Relaxed structures: C2/c Bi2Se3O10(100) on Pca21 ZrO2(110)

2 cells of Bi2Se3O10(100) on 3 of ZrO2(110), with [010] along [1-10]; the film is strained by −1.4% and −5.0% in the plane and +3.5% along its normal. The learned potential PET-MAD placed the film on the substrate, for up to three pairs of terminations. DFT then relaxed up to 6 Å on each side of the interface, with the rest of the substrate held and the rest of the film rigid, and the same atoms of each slab alone.

The interface (24 Bi, 240 O, 36 Se and 60 Zr atoms), relaxed in r2SCAN+rVV10:
360
Lattice="0 7.3101 0 -15.2562 0 0 0 0 56" pbc="T T F"
O -14.041 3.359 7.146
O -8.956 3.359 7.146
O -3.87 3.359 7.146
O -11.815 0.464 7.178
O -6.729 0.464 7.178
O -1.644 0.464 7.178
O -11.404 3.262 7.353
O -6.319 3.262 7.353
O -1.233 3.262 7.353
Zr -10.238 1.582 7.627
Zr -5.152 1.582 7.627
Zr -0.067 1.582 7.627
Zr -15.219 4.946 7.594
Zr -10.133 4.946 7.594
Zr -5.048 4.946 7.594
O -14.4 6.869 7.688
O -9.315 6.869 7.688
O -4.23 6.869 7.688
O -11.944 5.369 8.508
O -6.859 5.369 8.508
O -1.773 5.369 8.508
Zr -12.703 3.383 8.931
Zr -7.617 3.383 8.931
Zr -2.532 3.383 8.931
Zr -12.686 7.21 8.943
Zr -7.601 7.21 8.943
Zr -2.515 7.21 8.943
O -13.976 1.692 9.255
O -8.891 1.692 9.255
O -3.805 1.692 9.255
O -11.411 1.618 9.376
O -6.326 1.618 9.376
O -1.24 1.618 9.376
O -14.484 4.556 9.368
O -9.399 4.556 9.368
O -4.314 4.556 9.368
O -13.992 6.861 10.748
O -8.907 6.861 10.748
O -3.821 6.861 10.748
O -11.994 3.972 10.797
O -6.909 3.972 10.797
O -1.823 3.972 10.797
O -11.445 6.755 10.912
O -6.36 6.755 10.912
O -1.275 6.755 10.912
Zr -15.226 1.262 11.063
Zr -10.14 1.262 11.063
Zr -5.055 1.262 11.063
Zr -10.188 5.088 11.207
Zr -5.103 5.088 11.207
Zr -0.018 5.088 11.207
O -14.544 3.098 11.663
O -9.458 3.098 11.663
O -4.373 3.098 11.663
O -12.004 1.59 12.114
O -6.919 1.59 12.114
O -1.833 1.59 12.114
Zr -12.705 6.93 12.626
Zr -7.62 6.93 12.626
Zr -2.534 6.93 12.626
Zr -12.705 3.395 12.751
Zr -7.62 3.395 12.751
Zr -2.534 3.395 12.751
O -13.985 5.247 12.877
O -8.899 5.247 12.877
O -3.814 5.247 12.877
O -14.547 0.697 12.973
O -9.462 0.697 12.973
O -4.376 0.697 12.973
O -11.442 5.114 13.005
O -6.357 5.114 13.005
O -1.271 5.114 13.005
O -13.985 3.077 14.423
O -8.899 3.077 14.423
O -3.814 3.077 14.423
O -12.004 0.184 14.456
O -6.919 0.184 14.456
O -1.833 0.184 14.456
O -11.442 2.944 14.55
O -6.357 2.944 14.55
O -1.271 2.944 14.55
Zr -15.248 4.796 14.677
Zr -10.163 4.796 14.677
Zr -5.077 4.796 14.677
Zr -15.248 1.261 14.802
Zr -10.163 1.261 14.802
Zr -5.077 1.261 14.802
O -14.547 6.601 15.314
O -9.462 6.601 15.314
O -4.376 6.601 15.314
O -12.004 5.098 15.766
O -6.919 5.098 15.766
O -1.833 5.098 15.766
Zr -12.705 3.129 16.278
Zr -7.62 3.129 16.278
Zr -2.534 3.129 16.278
Zr -12.705 6.904 16.403
Zr -7.62 6.904 16.403
Zr -2.534 6.904 16.403
O -13.985 1.446 16.53
O -8.899 1.446 16.53
O -3.814 1.446 16.53
O -14.547 4.205 16.625
O -9.462 4.205 16.625
O -4.376 4.205 16.625
O -11.442 1.312 16.657
O -6.357 1.312 16.657
O -1.271 1.312 16.657
O -12.004 3.693 18.108
O -6.919 3.693 18.108
O -1.833 3.693 18.108
O -13.985 6.585 18.075
O -8.899 6.585 18.075
O -3.814 6.585 18.075
O -11.442 6.452 18.203
O -6.357 6.452 18.203
O -1.271 6.452 18.203
Zr -15.248 0.994 18.329
Zr -10.163 0.994 18.329
Zr -5.077 0.994 18.329
Zr -15.248 4.769 18.454
Zr -10.163 4.769 18.454
Zr -5.077 4.769 18.454
O -14.547 2.799 18.966
O -9.462 2.799 18.966
O -4.376 2.799 18.966
O -11.996 1.292 19.409
O -6.909 1.301 19.427
O -1.82 1.293 19.423
Zr -12.757 6.635 19.881
Zr -7.618 6.631 19.907
Zr -2.542 6.609 19.9
Zr -12.709 3.098 20.017
Zr -7.608 3.119 20.048
Zr -2.517 3.115 20.042
O -13.971 4.939 20.159
O -3.812 4.947 20.172
O -8.915 4.968 20.159
O -14.521 0.427 20.277
O -4.359 0.406 20.277
O -9.419 0.455 20.301
O -11.449 4.826 20.324
O -6.375 4.812 20.333
O -1.26 4.814 20.328
O -13.939 2.753 21.706
O -3.785 2.76 21.688
O -11.908 7.137 21.703
O -6.859 7.137 21.739
O -1.745 7.109 21.713
O -6.34 2.644 21.848
O -11.418 2.691 21.822
O -8.861 2.893 21.802
O -1.258 2.692 21.858
Zr -10.193 4.552 21.967
Zr -5.054 0.974 22.129
Zr -15.215 4.48 22.11
Zr -5.049 4.473 22.12
Zr -10.143 1.027 22.157
Zr -0.008 0.991 22.184
O -14.442 6.32 22.546
O -9.4 6.302 22.586
O -4.323 6.317 22.577
O -11.832 4.835 23.317
O -6.832 4.789 23.33
O -1.628 4.841 23.362
Zr -12.753 2.809 23.484
Zr -2.584 2.805 23.53
Zr -12.669 6.734 23.482
Zr -7.539 2.732 23.552
Zr -7.626 6.717 23.579
Zr -2.547 6.755 23.553
O -13.922 1.12 23.745
O -3.78 1.136 23.728
O -8.837 1.156 23.699
O -11.459 0.997 23.942
O -1.307 1.005 23.915
O -14.331 3.892 23.88
O -4.23 3.898 23.87
O -6.391 1.012 23.993
O -9.371 3.911 23.981
O -8.614 5.928 25.442
O -1.771 3.298 25.595
Se -9.165 4.347 25.635
O -2.597 5.993 25.632
O -7.876 3.271 25.773
O -15.171 5.473 25.923
O -10.767 3.927 26.012
Se -1.43 4.861 25.982
O -12.572 2.51 27.182
O -4.787 2.613 27.346
Se -10.175 0.795 27.386
Se -14.111 1.917 27.44
Se -2.619 0.796 27.541
O -9.112 4.696 27.543
Se -6.341 1.988 27.557
O -1.007 0.337 27.738
O -8.549 0.397 27.673
O -1.619 4.757 27.672
Bi -7.448 5.862 28.217
Bi -11.115 4.047 28.269
O -11.047 6.944 28.279
O -3.477 6.927 28.421
O -14.787 3.083 28.499
Bi -15.005 5.929 28.474
O -10.202 2.05 28.608
O -7.017 3.183 28.613
O -13.823 0.664 28.673
Bi -3.597 4.011 28.686
O -6.149 0.783 28.812
O -2.597 2.014 28.834
O -13.109 5.662 30.032
O -5.498 5.574 30.067
O -8.357 6.401 30.108
O -9.425 3.993 30.201
O -1.764 4.05 30.243
Bi -11.99 0.304 30.331
O -12.324 3.114 30.259
O -0.802 6.517 30.321
Bi -4.407 0.277 30.403
Bi -8.102 2.217 30.368
Bi -0.488 2.23 30.406
O -4.63 3.121 30.47
O -10.758 5.893 31.079
O -14.625 3.972 31.219
Se -12.956 4.327 31.226
Se -9.174 5.365 31.232
O -3.177 5.831 31.219
O -7.017 3.91 31.313
Se -5.395 4.37 31.362
Se -1.566 5.392 31.37
O -10.209 1.161 31.775
O -2.581 1.161 31.775
O -14.02 1.26 31.781
O -6.392 1.26 31.781
O -8.734 2.865 32.904
O -1.105 2.865 32.904
O -12.662 6.709 32.903
O -5.034 6.709 32.903
Se -13.978 0.344 33.163
Se -6.349 0.344 33.163
Se -10.127 2.052 33.167
Se -2.499 2.052 33.167
O -11.449 2.991 33.428
O -3.821 2.991 33.428
O -7.745 6.842 33.423
O -0.117 6.842 33.423
O -10.078 1.134 34.548
O -2.45 1.134 34.548
O -13.892 1.238 34.555
O -6.263 1.238 34.555
O -13.322 3.865 35.01
O -5.694 3.865 35.01
Se -14.944 4.309 35.013
Se -7.316 4.309 35.013
Se -11.154 5.406 35.041
Se -3.526 5.406 35.041
O -9.513 5.78 35.072
O -1.885 5.78 35.072
Bi -8.313 0.181 35.924
Bi -0.685 0.181 35.924
Bi -12.137 2.19 35.938
Bi -4.509 2.19 35.938
O -8.02 3.121 36.02
O -0.391 3.121 36.02
O -11.856 6.615 36.028
O -4.228 6.615 36.028
O -11.052 4.144 36.297
O -3.424 4.144 36.297
O -14.802 5.563 36.255
O -7.174 5.563 36.255
O -10.151 1.894 37.546
O -2.523 1.894 37.546
O -14.033 0.487 37.592
O -6.405 0.487 37.592
O -13.183 2.926 37.823
O -5.554 2.926 37.823
O -9.36 6.737 37.817
O -1.732 6.737 37.817
Bi -9.072 3.852 37.901
Bi -1.444 3.852 37.901
Bi -12.896 5.872 37.922
Bi -5.268 5.872 37.922
O -11.697 0.274 38.777
O -4.069 0.274 38.777
Se -10.054 0.637 38.807
Se -2.426 0.637 38.807
Se -13.887 1.744 38.834
Se -6.259 1.744 38.834
O -7.88 2.187 38.844
O -0.252 2.187 38.844
O -14.95 4.816 39.295
O -7.322 4.816 39.295
O -11.132 4.915 39.301
O -3.504 4.915 39.301
O -9.774 3.054 40.423
O -2.146 3.054 40.423
O -13.474 6.52 40.424
O -5.846 6.52 40.424
Se -11.09 3.999 40.683
Se -3.462 3.999 40.683
Se -14.868 5.707 40.687
Se -7.24 5.707 40.687
O -12.486 3.187 40.943
O -4.857 3.187 40.943
O -8.561 6.646 40.948
O -0.933 6.646 40.948
O -14.818 4.789 42.068
O -7.19 4.789 42.068
O -11.004 4.893 42.075
O -3.376 4.893 42.075
Se -12.021 0.681 42.591
Se -4.393 0.681 42.591
Se -8.245 1.709 42.608
Se -0.617 1.709 42.608
O -14.222 2.108 42.587
O -6.594 2.108 42.587
O -10.433 0.171 42.706
O -2.805 0.171 42.706
Bi -13.093 3.83 43.421
Bi -5.465 3.83 43.421
Bi -9.216 5.746 43.494
Bi -1.588 5.746 43.494
O -11.786 2.038 43.649
O -4.158 2.038 43.649
O -8.909 2.916 43.582
O -1.281 2.916 43.582
O -12.812 6.892 43.682
O -5.183 6.892 43.682
O -8.075 0.404 43.81
O -0.447 0.404 43.81
O -10.959 4.102 45.114
O -3.331 4.102 45.114
O -14.953 5.288 45.071
O -7.324 5.288 45.071
O -14.043 2.88 45.28
O -6.415 2.88 45.28
Bi -13.906 0.09 45.46
Bi -6.278 0.09 45.46
Bi -10.066 2.137 45.526
Bi -2.438 2.137 45.526
O -10.114 6.498 45.471
O -2.486 6.498 45.471
O -12.605 5.709 46.234
O -4.977 5.709 46.234
O -12.076 1.095 46.271
O -4.448 1.095 46.271
Se -14.693 4.057 46.343
Se -7.065 4.057 46.343
Se -10.967 5.341 46.394
Se -3.339 5.341 46.394
O -8.624 3.522 46.593
O -0.996 3.522 46.593
O -10.86 2.718 47.715
O -3.232 2.718 47.715
Se -12.084 1.601 47.941
Se -4.455 1.601 47.941
O -13.55 2.233 48.212
O -5.922 2.233 48.212
O -11.654 0.339 48.836
O -4.026 0.339 48.836

The strained slab of C2/c Bi2Se3O10(100) alone (24 Bi, 120 O and 36 Se atoms), relaxed in r2SCAN+rVV10:
180
Lattice="0 7.3101 0 -15.2562 0 0 0 0 38.4" pbc="T T F"
O -1.723 5.247 7.13
O -9.468 5.707 7.467
O -0.656 2.863 8.058
O -7.637 3.747 8.113
Se -0.876 4.453 8.223
Se -9.091 4.419 8.341
O -10.348 3.326 8.536
O -14.699 5.239 8.675
O -12.48 2.263 9.762
O -4.81 2.648 9.775
O -1.675 4.67 9.779
Se -10.159 0.7 9.877
Se -14.066 1.716 9.904
O -8.507 0.337 10.008
Se -2.59 0.742 9.954
Se -6.37 2.033 9.967
O -9.122 4.915 10.022
O -1.006 0.212 10.088
Bi -11.169 3.839 10.697
Bi -7.324 5.946 10.817
O -10.96 6.866 10.849
O -14.746 2.913 10.936
Bi -15.106 5.737 10.886
O -3.455 6.887 10.857
O -7.079 3.181 11.031
Bi -3.483 4.015 11.042
O -13.85 0.466 11.138
O -10.111 1.966 11.123
O -6.154 0.783 11.204
O -2.544 1.98 11.22
O -13.008 5.539 12.418
O -5.484 5.603 12.516
O -9.421 4.025 12.628
O -1.659 4.135 12.561
O -8.37 6.464 12.611
O -12.266 3.038 12.674
Bi -11.994 0.215 12.769
Bi -8.14 2.225 12.839
Bi -4.373 0.275 12.86
Bi -0.473 2.206 12.864
O -4.592 3.136 12.856
O -0.829 6.613 12.858
O -14.574 3.934 13.649
Se -12.905 4.269 13.646
O -6.985 3.909 13.728
Se -9.152 5.356 13.718
O -3.193 5.809 13.666
O -10.725 5.898 13.7
Se -5.357 4.349 13.781
Se -1.556 5.429 13.809
O -10.214 1.17 14.222
O -2.586 1.17 14.222
O -14.025 1.27 14.228
O -6.397 1.27 14.228
O -8.739 2.875 15.351
O -1.111 2.875 15.351
O -12.667 6.719 15.35
O -5.039 6.719 15.35
Se -13.983 0.354 15.61
Se -6.355 0.354 15.61
Se -10.133 2.062 15.614
Se -2.504 2.062 15.614
O -11.454 3.001 15.874
O -3.826 3.001 15.874
O -7.75 6.852 15.869
O -0.122 6.852 15.869
O -10.083 1.144 16.995
O -2.455 1.144 16.995
O -13.897 1.247 17.002
O -6.269 1.247 17.002
O -13.327 3.874 17.457
O -5.699 3.874 17.457
Se -14.95 4.319 17.46
Se -7.321 4.319 17.46
Se -11.16 5.415 17.488
Se -3.531 5.415 17.488
O -9.518 5.789 17.519
O -1.89 5.789 17.519
Bi -8.319 0.191 18.371
Bi -0.691 0.191 18.371
Bi -12.142 2.199 18.385
Bi -4.514 2.199 18.385
O -8.025 3.131 18.467
O -0.397 3.131 18.467
O -11.861 6.625 18.475
O -4.233 6.625 18.475
O -11.057 4.153 18.744
O -3.429 4.153 18.744
O -14.808 5.572 18.702
O -7.18 5.572 18.702
O -14.038 0.497 20.039
O -6.41 0.497 20.039
O -10.157 1.904 19.993
O -2.529 1.904 19.993
O -13.188 2.935 20.27
O -5.56 2.935 20.27
Bi -9.077 3.861 20.348
Bi -1.449 3.861 20.348
O -9.365 6.746 20.264
O -1.737 6.746 20.264
Bi -12.901 5.881 20.368
Bi -5.273 5.881 20.368
O -11.703 0.283 21.224
O -4.075 0.283 21.224
Se -10.059 0.646 21.253
Se -2.431 0.646 21.253
Se -13.892 1.753 21.281
Se -6.264 1.753 21.281
O -7.886 2.197 21.291
O -0.258 2.197 21.291
O -14.955 4.825 21.742
O -7.327 4.825 21.742
O -11.138 4.925 21.748
O -3.51 4.925 21.748
O -9.78 3.064 22.87
O -2.152 3.064 22.87
O -13.48 6.53 22.871
O -5.851 6.53 22.871
Se -11.095 4.009 23.13
Se -3.467 4.009 23.13
Se -14.873 5.717 23.134
Se -7.245 5.717 23.134
O -12.491 3.197 23.39
O -4.863 3.197 23.39
O -8.567 6.656 23.395
O -0.939 6.656 23.395
O -14.824 4.799 24.515
O -7.196 4.799 24.515
O -11.009 4.902 24.522
O -3.381 4.902 24.522
Se -12.027 0.691 25.038
Se -4.399 0.691 25.038
O -14.227 2.117 25.034
O -6.599 2.117 25.034
Se -8.25 1.719 25.054
Se -0.622 1.719 25.054
O -10.438 0.18 25.152
O -2.81 0.18 25.152
Bi -13.099 3.84 25.868
Bi -5.471 3.84 25.868
Bi -9.221 5.756 25.941
Bi -1.593 5.756 25.941
O -8.914 2.926 26.029
O -1.286 2.926 26.029
O -11.792 2.048 26.096
O -4.164 2.048 26.096
O -12.817 6.901 26.129
O -5.189 6.901 26.129
O -8.08 0.414 26.257
O -0.452 0.414 26.257
O -14.958 5.298 27.518
O -7.33 5.298 27.518
O -10.964 4.112 27.561
O -3.336 4.112 27.561
O -14.049 2.889 27.727
O -6.421 2.889 27.727
Bi -13.912 0.1 27.907
Bi -6.283 0.1 27.907
O -10.12 6.508 27.918
O -2.491 6.508 27.918
Bi -10.072 2.147 27.973
Bi -2.444 2.147 27.973
O -12.082 1.105 28.718
O -4.454 1.105 28.718
O -12.611 5.718 28.681
O -4.983 5.718 28.681
Se -14.699 4.066 28.79
Se -7.071 4.066 28.79
Se -10.973 5.351 28.841
Se -3.345 5.351 28.841
O -8.63 3.532 29.04
O -1.002 3.532 29.04
O -10.865 2.728 30.162
O -3.237 2.728 30.162
Se -12.089 1.611 30.388
Se -4.461 1.611 30.388
O -13.556 2.242 30.659
O -5.927 2.242 30.659
O -11.66 0.348 31.283
O -4.032 0.348 31.283

The interface (24 Bi, 240 O, 36 Se and 60 Zr atoms), relaxed in r2SCAN+rVV10:
360
Lattice="0 7.3101 0 -15.2562 0 0 0 0 56" pbc="T T F"
O -12.434 5.507 6.946
O -7.349 5.507 6.946
O -2.263 5.507 6.946
Zr -12.903 3.627 7.713
Zr -7.817 3.627 7.713
Zr -2.732 3.627 7.713
O -11.403 1.583 7.816
O -6.318 1.583 7.816
O -1.233 1.583 7.816
O -13.885 1.667 7.834
O -8.799 1.667 7.834
O -3.714 1.667 7.834
Zr -12.634 7.285 7.877
Zr -7.548 7.285 7.877
Zr -2.463 7.285 7.877
O -14.683 4.38 7.976
O -9.598 4.38 7.976
O -4.513 4.38 7.976
O -14.012 6.842 9.333
O -8.927 6.842 9.333
O -3.842 6.842 9.333
O -12.092 4.057 9.416
O -7.006 4.057 9.416
O -1.921 4.057 9.416
Zr -15.24 1.344 9.451
Zr -10.154 1.344 9.451
Zr -5.069 1.344 9.451
O -11.436 6.774 9.509
O -6.351 6.774 9.509
O -1.265 6.774 9.509
Zr -15.248 5.056 9.772
Zr -10.163 5.056 9.772
Zr -5.078 5.056 9.772
O -14.591 3.089 10.295
O -9.506 3.089 10.295
O -4.421 3.089 10.295
O -12.044 1.618 10.66
O -6.958 1.618 10.66
O -1.873 1.618 10.66
Zr -12.736 6.98 11.248
Zr -7.651 6.98 11.248
Zr -2.566 6.98 11.248
Zr -12.722 3.383 11.377
Zr -7.636 3.383 11.377
Zr -2.551 3.383 11.377
O -13.982 5.254 11.485
O -8.896 5.254 11.485
O -3.811 5.254 11.485
O -14.555 0.701 11.555
O -9.469 0.701 11.555
O -4.384 0.701 11.555
O -11.444 5.104 11.601
O -6.359 5.104 11.601
O -1.274 5.104 11.601
O -12.004 0.184 13.05
O -6.919 0.184 13.05
O -1.833 0.184 13.05
O -13.985 3.077 13.017
O -8.899 3.077 13.017
O -3.814 3.077 13.017
O -11.442 2.944 13.145
O -6.357 2.944 13.145
O -1.271 2.944 13.145
Zr -15.248 4.796 13.271
Zr -10.163 4.796 13.271
Zr -5.077 4.796 13.271
Zr -15.248 1.261 13.396
Zr -10.163 1.261 13.396
Zr -5.077 1.261 13.396
O -14.547 6.601 13.908
O -9.462 6.601 13.908
O -4.376 6.601 13.908
O -12.004 5.098 14.36
O -6.919 5.098 14.36
O -1.833 5.098 14.36
Zr -12.705 3.129 14.873
Zr -7.62 3.129 14.873
Zr -2.534 3.129 14.873
Zr -12.705 6.904 14.998
Zr -7.62 6.904 14.998
Zr -2.534 6.904 14.998
O -13.985 1.446 15.124
O -8.899 1.446 15.124
O -3.814 1.446 15.124
O -14.547 4.205 15.219
O -9.462 4.205 15.219
O -4.376 4.205 15.219
O -11.442 1.312 15.252
O -6.357 1.312 15.252
O -1.271 1.312 15.252
O -12.004 3.693 16.702
O -6.919 3.693 16.702
O -1.833 3.693 16.702
O -13.985 6.585 16.669
O -8.899 6.585 16.669
O -3.814 6.585 16.669
O -11.442 6.452 16.797
O -6.357 6.452 16.797
O -1.271 6.452 16.797
Zr -15.248 0.994 16.923
Zr -10.163 0.994 16.923
Zr -5.077 0.994 16.923
Zr -15.248 4.769 17.048
Zr -10.163 4.769 17.048
Zr -5.077 4.769 17.048
O -14.547 2.799 17.56
O -9.462 2.799 17.56
O -4.376 2.799 17.56
O -12.004 1.297 18.012
O -6.919 1.297 18.012
O -1.833 1.297 18.012
Zr -12.705 6.637 18.525
Zr -7.62 6.637 18.525
Zr -2.534 6.637 18.525
Zr -12.705 3.102 18.65
Zr -7.62 3.102 18.65
Zr -2.534 3.102 18.65
O -13.985 4.954 18.776
O -8.899 4.954 18.776
O -3.814 4.954 18.776
O -14.547 0.403 18.871
O -9.462 0.403 18.871
O -4.376 0.403 18.871
O -11.442 4.821 18.904
O -6.357 4.821 18.904
O -1.271 4.821 18.904
O -13.986 2.784 20.332
O -8.914 2.777 20.277
O -3.819 2.79 20.322
O -1.263 2.626 20.434
O -6.346 2.661 20.412
O -12.047 7.2 20.361
O -6.906 7.206 20.351
O -1.831 7.205 20.374
O -11.461 2.641 20.496
Zr -10.177 4.504 20.549
Zr -5.081 4.521 20.551
Zr -0.002 4.479 20.575
Zr -10.21 0.924 20.671
Zr -15.234 0.968 20.684
Zr -5.099 0.963 20.675
O -14.577 6.286 21.222
O -9.495 6.287 21.197
O -4.401 6.307 21.292
O -6.936 4.821 21.577
O -1.905 4.781 21.556
O -12.035 4.816 21.691
Zr -7.659 2.871 22.119
Zr -2.535 2.857 22.178
Zr -12.682 2.852 22.268
Zr -2.485 6.586 22.33
O -8.896 1.134 22.357
O -3.823 1.153 22.432
O -9.516 3.871 22.437
Zr -12.788 6.535 22.398
Zr -7.618 6.576 22.366
O -13.982 1.115 22.454
O -6.422 1.125 22.546
O -4.422 3.908 22.531
O -11.463 0.935 22.634
O -1.28 1.056 22.593
O -14.592 3.827 22.578
O -1.176 6.097 23.832
O -7.202 3.624 23.918
O -6.24 6.271 23.945
O -11.867 3.428 23.977
O -1.946 3.477 23.966
O -13.999 6.184 23.974
O -8.95 6.267 23.957
Zr -15.206 0.518 24.077
Zr -10.036 0.682 24.087
Zr -5.113 0.761 24.064
Zr -5.382 4.328 24.203
Zr -10.058 4.218 24.324
O -3.631 6.574 24.297
Zr -0.199 4.248 24.355
O -11.463 6.295 24.436
O -9.465 2.428 24.884
O -5.015 2.477 24.942
O -14.946 2.27 24.992
O -4.084 4.752 25.964
Se -3.586 6.34 26.111
O -4.89 0.127 26.194
O -10.449 0.389 26.191
Se -11.55 6.421 26.236
O -1.994 6.814 26.295
O -13.15 6.924 26.331
O -10.73 4.926 26.357
O -0.24 4.542 26.783
Se -14.121 3.716 27.444
O -8.131 4.267 27.478
Se -6.576 3.655 27.692
Se -10.392 2.433 27.831
Se -2.616 2.397 27.783
O -3.692 6.262 27.942
O -12.054 2.112 28.029
O -4.275 2.185 28.062
O -11.523 6.427 28.056
O -14.756 2.453 28.412
Bi -13.253 0.33 28.623
Bi -5.424 0.347 28.626
O -13.72 4.808 28.743
Bi -1.659 5.863 28.655
O -1.988 1.176 28.819
O -9.621 1.264 28.797
O -6.818 2.35 28.822
O -5.923 4.81 28.793
Bi -9.456 5.706 28.772
O -2.407 3.706 28.909
O -10.348 3.702 29.094
O -15.18 0.07 30.316
O -7.475 0.055 30.257
O -3.421 5.851 30.449
O -12.14 0.939 30.533
O -4.504 0.964 30.54
Bi -12.443 4.041 30.549
O -11.072 5.788 30.535
Bi -4.77 4.044 30.591
O -8.285 4.899 30.592
Bi -8.585 2.027 30.663
Bi -0.965 2.059 30.675
O -0.692 4.918 30.669
O -5.88 5.742 31.396
O -13.521 5.777 31.357
Se -7.541 6.125 31.498
O -9.771 0.358 31.573
O -2.168 0.417 31.645
Se -15.185 6.119 31.558
Se -11.382 7.174 31.611
Se -3.74 7.157 31.603
O -10.309 3.008 32.002
O -2.68 3.008 32.002
O -14.126 3.108 32.008
O -6.498 3.108 32.008
O -7.856 1.247 33.13
O -0.228 1.247 33.13
O -11.784 4.713 33.131
O -4.156 4.713 33.131
Se -14.168 2.192 33.389
Se -6.54 2.192 33.389
Se -10.39 3.9 33.394
Se -2.762 3.9 33.394
O -12.773 1.38 33.649
O -5.145 1.38 33.649
O -9.069 4.839 33.654
O -1.441 4.839 33.654
O -10.44 2.982 34.775
O -2.812 2.982 34.775
O -14.254 3.086 34.781
O -6.626 3.086 34.781
O -14.824 5.713 35.237
O -7.196 5.713 35.237
Se -13.202 6.157 35.24
Se -5.574 6.157 35.24
O -11.005 0.318 35.298
O -3.377 0.318 35.298
Se -9.364 7.254 35.268
Se -1.735 7.254 35.268
Bi -12.204 2.029 36.151
Bi -4.576 2.029 36.151
Bi -8.381 4.038 36.165
Bi -0.753 4.038 36.165
O -12.498 4.969 36.247
O -4.87 4.969 36.247
O -8.662 1.153 36.254
O -1.034 1.153 36.254
O -13.343 0.101 36.482
O -5.715 0.101 36.482
O -9.466 5.992 36.524
O -1.837 5.992 36.524
O -14.113 2.335 37.819
O -6.485 2.335 37.819
O -10.366 3.742 37.772
O -2.738 3.742 37.772
O -11.158 1.275 38.044
O -3.53 1.275 38.044
O -14.963 4.773 38.049
O -7.335 4.773 38.049
Bi -15.25 0.409 38.148
Bi -7.622 0.409 38.148
Bi -11.446 5.7 38.127
Bi -3.818 5.7 38.127
O -8.82 2.121 39.004
O -1.192 2.121 39.004
Se -10.464 2.485 39.033
Se -2.836 2.485 39.033
Se -14.259 3.591 39.061
Se -6.631 3.591 39.061
O -12.637 4.035 39.07
O -5.009 4.035 39.07
O -13.196 6.663 39.522
O -5.568 6.663 39.522
O -9.385 6.763 39.528
O -1.757 6.763 39.528
O -10.743 4.902 40.65
O -3.115 4.902 40.65
O -14.671 1.058 40.651
O -7.043 1.058 40.651
Se -13.278 0.245 40.913
Se -5.65 0.245 40.913
Se -9.428 5.847 40.909
Se -1.799 5.847 40.909
O -11.956 1.184 41.174
O -4.328 1.184 41.174
O -8.032 5.035 41.169
O -0.404 5.035 41.169
O -13.327 6.637 42.295
O -5.699 6.637 42.295
O -9.514 6.741 42.301
O -1.885 6.741 42.301
Se -8.496 2.529 42.818
Se -0.868 2.529 42.818
Se -12.273 3.557 42.834
Se -4.645 3.557 42.834
O -13.924 3.956 42.814
O -6.296 3.956 42.814
O -10.085 2.018 42.932
O -2.457 2.018 42.932
Bi -15.052 5.678 43.648
Bi -7.424 5.678 43.648
Bi -11.302 0.284 43.72
Bi -3.674 0.284 43.72
O -11.609 4.764 43.809
O -3.981 4.764 43.809
O -7.706 1.43 43.909
O -0.078 1.43 43.909
O -8.731 3.886 43.876
O -1.103 3.886 43.876
O -12.443 2.252 44.037
O -4.815 2.252 44.037
O -9.559 5.95 45.341
O -1.931 5.95 45.341
O -13.193 7.136 45.298
O -5.565 7.136 45.298
O -14.102 4.728 45.506
O -6.474 4.728 45.506
O -10.403 1.036 45.698
O -2.775 1.036 45.698
Bi -14.24 1.938 45.687
Bi -6.612 1.938 45.687
Bi -10.451 3.985 45.753
Bi -2.823 3.985 45.753
O -7.912 0.246 46.461
O -0.284 0.246 46.461
O -8.441 2.943 46.498
O -0.813 2.943 46.498
Se -13.452 5.905 46.57
Se -5.824 5.905 46.57
Se -9.55 7.189 46.621
Se -1.922 7.189 46.621
O -11.893 5.37 46.819
O -4.265 5.37 46.819
O -9.658 4.566 47.941
O -2.03 4.566 47.941
Se -8.434 3.449 48.168
Se -0.806 3.449 48.168
O -14.595 4.081 48.439
O -6.967 4.081 48.439
O -8.863 2.187 49.063
O -1.235 2.187 49.063
